Relaxed point defects in HgSnK2S4 (I-42m)

Each is one defect in a periodic cell, named by the atoms that it adds and removes. Nearby atoms may have rearranged, and its site needn't be the most stable one. Unless it was free, the lattice is the bulk crystal's, which may come from another functional.

One interstitial Ag atom (AgHg6K12S24Sn6), relaxed in r2SCAN+rVV10 with the lattice free:
49
Lattice="7.7051 -7.8162 0.0146 7.7033 7.8139 -0.0063 11.5601 11.7074 10.2769" pbc="T T T"
Sn 11.587 3.905 0.03
Hg 8.403 -1.135 0.207
Ag 7.04 1.231 0.36
S 10.251 -2.625 1.527
S 5.207 2.628 1.499
S 12.845 2.567 1.598
S 10.298 5.259 1.566
S 14.098 -1.305 1.838
S 9.053 9.117 1.828
S 6.364 -1.332 2.014
S 9.002 1.351 1.983
K 11.563 0.029 3.432
K 7.691 3.917 3.429
K 15.403 3.903 3.428
Sn 7.716 7.817 3.383
K 11.559 7.868 3.447
Hg 11.543 3.943 3.453
Hg 19.23 3.969 3.481
Sn 15.407 7.822 3.511
S 14.124 1.318 4.948
S 9.019 6.499 4.932
S 16.744 6.498 5.026
S 14.107 9.143 5.06
S 10.25 2.606 5.272
S 12.871 5.255 5.264
S 10.265 10.368 5.342
S 12.908 13.057 5.344
Hg 15.422 0.008 6.8
Sn 11.581 3.914 6.839
K 15.456 3.991 6.79
K 11.568 7.775 6.845
K 19.232 7.799 6.813
Sn 11.598 11.7 6.842
K 15.452 11.717 6.82
Hg 15.425 7.832 6.906
S 20.751 10.274 8.059
S 17.912 13.063 8.29
S 17.974 5.173 8.414
S 12.929 10.409 8.4
S 24.424 9.143 8.67
S 14.145 14.287 8.656
S 14.109 6.511 8.757
S 16.798 9.083 8.77
K 15.415 11.677 10.244
K 23.222 11.748 10.233
Sn 15.448 15.606 10.194
K 19.338 15.962 10.224
K 19.239 7.404 10.251
Hg 11.607 11.684 10.26
